Relaxed crystal structures

Li2InGaS4 (Pc), relaxed in r2SCAN:
{"group": "Pn", "cell": {"a": 7.973, "b": 6.737, "c": 6.39, "beta": 89.77}, "sites": [["In", "2a", 0.126, 0.8267, 0], ["Ga", "2a", 0.8738, 0.6731, 0.5005], ["Li", "2a", 0.621, 0.8297, -0.0004], ["Li", "2a", 0.374, 0.659, 0.4959], ["S", "2a", 0.1133, 0.8249, 0.3884], ["S", "2a", 0.8692, 0.676, 0.8579], ["S", "2a", 0.6365, 0.8242, 0.3801], ["S", "2a", 0.3776, 0.6455, 0.8786]]}

Li2InAlS4 (Pc), relaxed in r2SCAN:
{"group": "Pn", "cell": {"a": 7.969, "b": 6.72, "c": 6.375, "beta": 89.74}, "sites": [["In", "2a", 0.126, 0.8269, 0], ["Al", "2a", 0.8738, 0.6732, 0.5001], ["Li", "2a", 0.6211, 0.8292, -0.0007], ["Li", "2a", 0.374, 0.659, 0.4954], ["S", "2a", 0.1114, 0.8233, 0.3891], ["S", "2a", 0.8698, 0.6768, 0.8546], ["S", "2a", 0.6384, 0.823, 0.3814], ["S", "2a", 0.377, 0.6431, 0.8796]]}

KInS2 (I4/mcm), relaxed in r2SCAN:
{"group": "I4/mcm", "cell": {"a": 7.811, "c": 6.721}, "sites": [["K", "4a", 0, 0, 0.25], ["In", "4b", 0, 0.5, 0.25], ["S", "8h", 0.1674, 0.6674, 0]]}

Li2InAlS4 (I-4), relaxed in r2SCAN:
{"group": "I-4", "cell": {"a": 5.636, "c": 10.715}, "sites": [["In", "2a", 0, 0, 0], ["Al", "2c", 0, 0.5, 0.25], ["Li", "2b", 0, 0, 0.5], ["Li", "2d", 0, 0.5, 0.75], ["S", "8g", 0.2391, 0.2682, 0.1323]]}

Cs2Li3InS4 (I-42d), relaxed in r2SCAN:
{"group": "I-42d", "cell": {"a": 5.959, "c": 28.31}, "sites": [["In", "4a", 0, 0, 0], ["Li", "4b", 0, 0, 0.5], ["Li", "8c", 0, 0, 0.25], ["Cs", "8d", 0.748, 0.25, 0.125], ["S", "16e", 0.2478, 0.248, 0.0469]]}

KInSiS4 (I-4), relaxed in r2SCAN:
{"group": "I-4", "cell": {"a": 6.743, "c": 8.919}, "sites": [["In", "2a", 0, 0, 0], ["Si", "2c", 0, 0.5, 0.25], ["K", "2b", 0, 0, 0.5], ["S", "8g", 0.1642, 0.2668, 0.1455]]}

Li5In2Al3S10 (C2), relaxed in r2SCAN:
{"group": "C2", "cell": {"a": 5.558, "b": 26.548, "c": 5.666, "beta": 89.94}, "sites": [["Al", "2a", 0, 0, 0], ["In", "2a", 0, 0.6001, 0], ["Al", "2b", 0, 0.7021, 0.5], ["In", "2b", 0, 0.3037, 0.5], ["Al", "2a", 0, 0.4057, 0], ["Li", "2b", 0, 0.5007, 0.5], ["Li", "2b", 0, 0.1026, 0.5], ["Li", "2a", 0, 0.2027, 0], ["Li", "2a", 0, 0.8043, 0], ["Li", "2b", 0, 0.9046, 0.5], ["S", "4c", 0.2252, 0.0481, 0.244], ["S", "4c", 0.739, 0.1546, 0.2659], ["S", "4c", 0.2691, 0.2501, 0.2611], ["S", "4c", 0.7626, 0.3578, 0.2335], ["S", "4c", 0.2516, 0.4526, 0.2269]]}
